Relaxed surfaces of Mo5N3 (P63/mmc)

Miller indices refer to the conventional cell with roughly a = 2.9 Å, c = 25.7 Å. A slab's termination, or an adsorbate's site, needn't be the most stable one. Unless it was free, the lattice is the bulk crystal's, which may come from another functional.

A (10-10) slab (30 Mo and 18 N atoms), relaxed in RPBE:
48
Lattice="2.8986 0 0 0 25.8306 0 0 0 21.274" pbc="T T F"
Mo 0 14.316 7.521
N 0 17.994 7.484
N 0 20.752 7.484
Mo 0 24.43 7.521
N 1.449 12.943 8.008
N 1.449 25.803 8.008
Mo 1.449 16.594 8.149
Mo 1.449 22.152 8.149
Mo 1.449 6.458 8.232
Mo 1.449 19.373 8.153
Mo 1.449 3.577 8.291
Mo 1.449 9.338 8.291
Mo 0 1.291 8.837
Mo 0 11.624 8.837
N 0 5.033 8.878
N 0 7.882 8.878
Mo 1.449 14.261 9.856
N 1.449 17.998 9.872
N 1.449 20.748 9.872
Mo 1.449 24.485 9.856
N 0 0 10.637
Mo 0 3.653 10.629
Mo 0 6.458 10.579
Mo 0 9.262 10.629
N 0 12.915 10.637
Mo 0 16.569 10.645
Mo 0 22.177 10.645
Mo 0 19.373 10.695
Mo 1.449 1.345 11.418
N 1.449 5.083 11.402
N 1.449 7.832 11.402
Mo 1.449 11.57 11.418
Mo 0 14.207 12.437
N 0 17.949 12.396
N 0 20.797 12.396
Mo 0 24.539 12.437
Mo 1.449 16.492 12.983
Mo 1.449 19.373 13.042
Mo 1.449 22.254 12.983
Mo 1.449 3.678 13.125
Mo 1.449 6.458 13.121
Mo 1.449 9.237 13.125
N 1.449 0.028 13.266
N 1.449 12.888 13.266
Mo 0 1.401 13.753
N 0 5.079 13.79
N 0 7.837 13.79
Mo 0 11.515 13.753

A (10-10) slab with H added as an adsorbate (1 H, 60 Mo and 36 N atoms), relaxed in RPBE with the first 56 atoms held:
97
Lattice="5.7972 0 0 0 25.8306 0 0 0 21.274" pbc="T T F"
N 0 17.994 6.234
N 2.899 17.994 6.234
N 0 20.752 6.234
N 2.899 20.752 6.234
Mo 0 14.316 6.271
Mo 2.899 14.316 6.271
Mo 0 24.43 6.271
Mo 2.899 24.43 6.271
N 1.449 12.943 6.758
N 4.348 12.943 6.758
N 1.449 25.803 6.758
N 4.348 25.803 6.758
Mo 1.449 16.594 6.899
Mo 4.348 16.594 6.899
Mo 1.449 19.373 6.903
Mo 4.348 19.373 6.903
Mo 1.449 22.152 6.899
Mo 4.348 22.152 6.899
Mo 1.449 3.577 7.041
Mo 4.348 3.577 7.041
Mo 1.449 6.458 6.982
Mo 4.348 6.458 6.982
Mo 1.449 9.338 7.041
Mo 4.348 9.338 7.041
Mo 0 1.291 7.587
Mo 2.899 1.291 7.587
N 0 5.033 7.628
N 2.899 5.033 7.628
N 0 7.882 7.628
N 2.899 7.882 7.628
Mo 0 11.624 7.587
Mo 2.899 11.624 7.587
Mo 1.449 14.261 8.606
Mo 4.348 14.261 8.606
N 1.449 17.998 8.622
N 4.348 17.998 8.622
N 1.449 20.748 8.622
N 4.348 20.748 8.622
Mo 1.449 24.485 8.606
Mo 4.348 24.485 8.606
Mo 0 6.458 9.329
Mo 2.899 6.458 9.329
N 0 0 9.387
N 2.899 0 9.387
Mo 0 3.653 9.379
Mo 2.899 3.653 9.379
Mo 0 9.262 9.379
Mo 2.899 9.262 9.379
N 0 12.915 9.387
N 2.899 12.915 9.387
Mo 0 16.569 9.395
Mo 2.899 16.569 9.395
Mo 0 19.373 9.445
Mo 2.899 19.373 9.445
Mo 0 22.177 9.395
Mo 2.899 22.177 9.395
N 4.348 5.085 10.147
N 4.348 7.827 10.148
Mo 1.449 1.345 10.168
Mo 4.348 1.361 10.16
N 1.449 5.067 10.168
N 1.449 7.832 10.15
Mo 1.449 11.569 10.167
Mo 4.348 11.571 10.17
N 0.001 20.803 11.143
N 2.898 20.803 11.143
Mo 0 14.206 11.187
Mo 2.899 14.206 11.187
N 2.9 17.945 11.152
N 5.796 17.945 11.152
Mo 2.904 24.531 11.178
Mo 5.791 24.531 11.178
Mo 1.449 16.491 11.734
Mo 4.348 16.489 11.733
Mo 1.449 22.255 11.741
Mo 4.348 22.253 11.741
Mo 1.449 19.374 11.783
Mo 4.348 19.376 11.784
Mo 1.449 3.676 11.851
Mo 4.348 3.675 11.878
Mo 1.449 6.464 11.888
Mo 4.348 6.459 11.863
Mo 1.449 9.25 11.866
Mo 4.348 9.245 11.881
N 1.449 0.021 11.983
N 4.348 0.073 11.992
N 1.449 12.883 12.011
N 4.348 12.884 12.011
Mo 0.013 1.389 12.541
Mo 2.886 1.389 12.541
N 2.904 5.085 12.536
N 5.791 5.085 12.536
N 0.001 7.838 12.534
N 2.898 7.838 12.534
Mo 0.001 11.517 12.509
Mo 2.898 11.517 12.509
H 1.449 2.453 13.437

A (10-10) slab with H added as an adsorbate (1 H, 60 Mo and 36 N atoms), relaxed in RPBE with the first 56 atoms held:
97
Lattice="5.7972 0 0 0 25.8306 0 0 0 21.274" pbc="T T F"
N 0 17.994 6.234
N 2.899 17.994 6.234
N 0 20.752 6.234
N 2.899 20.752 6.234
Mo 0 14.316 6.271
Mo 2.899 14.316 6.271
Mo 0 24.43 6.271
Mo 2.899 24.43 6.271
N 1.449 12.943 6.758
N 4.348 12.943 6.758
N 1.449 25.803 6.758
N 4.348 25.803 6.758
Mo 1.449 16.594 6.899
Mo 4.348 16.594 6.899
Mo 1.449 19.373 6.903
Mo 4.348 19.373 6.903
Mo 1.449 22.152 6.899
Mo 4.348 22.152 6.899
Mo 1.449 3.577 7.041
Mo 4.348 3.577 7.041
Mo 1.449 6.458 6.982
Mo 4.348 6.458 6.982
Mo 1.449 9.338 7.041
Mo 4.348 9.338 7.041
Mo 0 1.291 7.587
Mo 2.899 1.291 7.587
N 0 5.033 7.628
N 2.899 5.033 7.628
N 0 7.882 7.628
N 2.899 7.882 7.628
Mo 0 11.624 7.587
Mo 2.899 11.624 7.587
Mo 1.449 14.261 8.606
Mo 4.348 14.261 8.606
N 1.449 17.998 8.622
N 4.348 17.998 8.622
N 1.449 20.748 8.622
N 4.348 20.748 8.622
Mo 1.449 24.485 8.606
Mo 4.348 24.485 8.606
Mo 0 6.458 9.329
Mo 2.899 6.458 9.329
N 0 0 9.387
N 2.899 0 9.387
Mo 0 3.653 9.379
Mo 2.899 3.653 9.379
Mo 0 9.262 9.379
Mo 2.899 9.262 9.379
N 0 12.915 9.387
N 2.899 12.915 9.387
Mo 0 16.569 9.395
Mo 2.899 16.569 9.395
Mo 0 19.373 9.445
Mo 2.899 19.373 9.445
Mo 0 22.177 9.395
Mo 2.899 22.177 9.395
Mo 1.449 1.344 10.168
Mo 4.348 1.343 10.171
N 1.449 5.083 10.151
N 4.348 5.083 10.151
N 1.449 7.831 10.151
N 4.348 7.832 10.151
Mo 1.449 11.57 10.169
Mo 4.348 11.57 10.17
N 2.905 20.79 11.098
N 5.791 20.79 11.098
Mo 2.9 14.202 11.189
Mo 5.796 14.202 11.189
N 2.901 17.944 11.179
N 5.794 17.944 11.179
Mo 2.903 24.54 11.186
Mo 5.793 24.54 11.186
Mo 1.449 16.49 11.726
Mo 4.348 16.483 11.732
Mo 4.348 22.246 11.709
Mo 1.449 19.379 11.814
Mo 4.348 19.394 11.779
Mo 1.449 22.222 11.76
Mo 1.449 3.673 11.875
Mo 4.348 3.671 11.877
Mo 1.449 6.456 11.874
Mo 4.348 6.455 11.874
Mo 1.449 9.239 11.876
Mo 4.348 9.239 11.876
N 1.449 0.02 12.015
N 4.348 0.029 12.022
N 1.449 12.882 12.014
N 4.348 12.883 12.021
Mo 0.001 1.395 12.508
Mo 2.898 1.395 12.508
N 0 5.076 12.538
N 2.899 5.076 12.538
N 0 7.836 12.538
N 2.898 7.836 12.538
Mo 0 11.513 12.508
Mo 2.898 11.513 12.508
H 1.449 20.777 13.088

A (10-10) slab with H added as an adsorbate (1 H, 60 Mo and 36 N atoms), relaxed in RPBE with the first 56 atoms held:
97
Lattice="5.7972 0 0 0 25.8306 0 0 0 21.274" pbc="T T F"
N 0 17.994 6.234
N 2.899 17.994 6.234
N 0 20.752 6.234
N 2.899 20.752 6.234
Mo 0 14.316 6.271
Mo 2.899 14.316 6.271
Mo 0 24.43 6.271
Mo 2.899 24.43 6.271
N 1.449 12.943 6.758
N 4.348 12.943 6.758
N 1.449 25.803 6.758
N 4.348 25.803 6.758
Mo 1.449 16.594 6.899
Mo 4.348 16.594 6.899
Mo 1.449 19.373 6.903
Mo 4.348 19.373 6.903
Mo 1.449 22.152 6.899
Mo 4.348 22.152 6.899
Mo 1.449 3.577 7.041
Mo 4.348 3.577 7.041
Mo 1.449 6.458 6.982
Mo 4.348 6.458 6.982
Mo 1.449 9.338 7.041
Mo 4.348 9.338 7.041
Mo 0 1.291 7.587
Mo 2.899 1.291 7.587
N 0 5.033 7.628
N 2.899 5.033 7.628
N 0 7.882 7.628
N 2.899 7.882 7.628
Mo 0 11.624 7.587
Mo 2.899 11.624 7.587
Mo 1.449 14.261 8.606
Mo 4.348 14.261 8.606
N 1.449 17.998 8.622
N 4.348 17.998 8.622
N 1.449 20.748 8.622
N 4.348 20.748 8.622
Mo 1.449 24.485 8.606
Mo 4.348 24.485 8.606
Mo 0 6.458 9.329
Mo 2.899 6.458 9.329
N 0 0 9.387
N 2.899 0 9.387
Mo 0 3.653 9.379
Mo 2.899 3.653 9.379
Mo 0 9.262 9.379
Mo 2.899 9.262 9.379
N 0 12.915 9.387
N 2.899 12.915 9.387
Mo 0 16.569 9.395
Mo 2.899 16.569 9.395
Mo 0 19.373 9.445
Mo 2.899 19.373 9.445
Mo 0 22.177 9.395
Mo 2.899 22.177 9.395
N 1.447 7.838 10.147
N 4.35 7.838 10.147
Mo 1.451 1.345 10.165
Mo 4.346 1.345 10.165
N 1.44 5.087 10.171
N 4.357 5.087 10.171
Mo 1.45 11.568 10.172
Mo 4.347 11.568 10.172
N 0 17.947 11.15
N 0 20.799 11.142
N 2.899 20.8 11.142
Mo 0 14.206 11.189
Mo 2.899 14.207 11.189
N 2.899 17.947 11.15
Mo 0 24.533 11.184
Mo 2.899 24.533 11.186
Mo 1.449 16.492 11.732
Mo 4.348 16.492 11.732
Mo 1.449 22.251 11.74
Mo 4.348 22.251 11.74
Mo 1.449 19.375 11.785
Mo 4.348 19.375 11.785
Mo 1.478 3.637 11.877
Mo 4.319 3.637 11.877
Mo 1.478 6.477 11.864
Mo 4.32 6.477 11.864
Mo 1.444 9.249 11.874
Mo 4.354 9.249 11.874
N 1.45 0.033 11.998
N 4.347 0.033 11.998
N 1.45 12.886 12.016
N 4.347 12.886 12.016
Mo 0 1.387 12.514
Mo 2.899 1.411 12.498
N 0 7.832 12.548
N 2.899 7.828 12.55
Mo 0 11.52 12.512
Mo 2.899 11.519 12.509
N 2.899 5.084 12.567
N 0 5.068 12.688
H 0 5.136 13.711

A (10-10) slab with N added as an adsorbate (60 Mo and 37 N atoms), relaxed in RPBE with the first 56 atoms held:
97
Lattice="5.7972 0 0 0 25.8306 0 0 0 21.274" pbc="T T F"
N 0 17.994 6.234
N 2.899 17.994 6.234
N 0 20.752 6.234
N 2.899 20.752 6.234
Mo 0 14.316 6.271
Mo 2.899 14.316 6.271
Mo 0 24.43 6.271
Mo 2.899 24.43 6.271
N 1.449 12.943 6.758
N 4.348 12.943 6.758
N 1.449 25.803 6.758
N 4.348 25.803 6.758
Mo 1.449 16.594 6.899
Mo 4.348 16.594 6.899
Mo 1.449 19.373 6.903
Mo 4.348 19.373 6.903
Mo 1.449 22.152 6.899
Mo 4.348 22.152 6.899
Mo 1.449 3.577 7.041
Mo 4.348 3.577 7.041
Mo 1.449 6.458 6.982
Mo 4.348 6.458 6.982
Mo 1.449 9.338 7.041
Mo 4.348 9.338 7.041
Mo 0 1.291 7.587
Mo 2.899 1.291 7.587
N 0 5.033 7.628
N 2.899 5.033 7.628
N 0 7.882 7.628
N 2.899 7.882 7.628
Mo 0 11.624 7.587
Mo 2.899 11.624 7.587
Mo 1.449 14.261 8.606
Mo 4.348 14.261 8.606
N 1.449 17.998 8.622
N 4.348 17.998 8.622
N 1.449 20.748 8.622
N 4.348 20.748 8.622
Mo 1.449 24.485 8.606
Mo 4.348 24.485 8.606
Mo 0 6.458 9.329
Mo 2.899 6.458 9.329
N 0 0 9.387
N 2.899 0 9.387
Mo 0 3.653 9.379
Mo 2.899 3.653 9.379
Mo 0 9.262 9.379
Mo 2.899 9.262 9.379
N 0 12.915 9.387
N 2.899 12.915 9.387
Mo 0 16.569 9.395
Mo 2.899 16.569 9.395
Mo 0 19.373 9.445
Mo 2.899 19.373 9.445
Mo 0 22.177 9.395
Mo 2.899 22.177 9.395
N 1.449 5.11 10.149
N 4.348 7.834 10.15
Mo 1.449 1.347 10.224
Mo 4.347 1.364 10.151
N 4.348 5.068 10.152
N 1.449 7.837 10.15
Mo 1.449 11.569 10.171
Mo 4.348 11.57 10.171
N 0.002 20.792 11.133
N 2.897 20.793 11.133
Mo 2.9 14.202 11.186
Mo 5.795 14.202 11.186
N 0.001 17.938 11.156
N 2.897 17.938 11.156
Mo 2.906 24.499 11.164
Mo 5.79 24.499 11.164
Mo 1.449 16.484 11.733
Mo 4.348 16.484 11.732
Mo 1.449 22.242 11.747
Mo 4.348 3.687 11.834
Mo 1.449 19.369 11.785
Mo 4.348 19.368 11.781
Mo 4.348 22.225 11.757
Mo 1.45 3.67 11.922
Mo 1.449 6.451 11.86
Mo 4.348 6.474 11.894
Mo 1.449 9.243 11.882
Mo 4.348 9.253 11.865
N 1.449 12.877 12.006
N 4.348 12.879 12.013
N 1.45 25.788 11.994
N 4.348 25.787 12.022
N 2.924 5.079 12.531
N 5.772 5.079 12.531
N 2.901 7.833 12.537
N 5.795 7.833 12.537
Mo 0 11.512 12.511
Mo 2.899 11.512 12.511
Mo 0.01 1.365 12.558
Mo 2.889 1.364 12.56
N 1.449 2.392 13.473
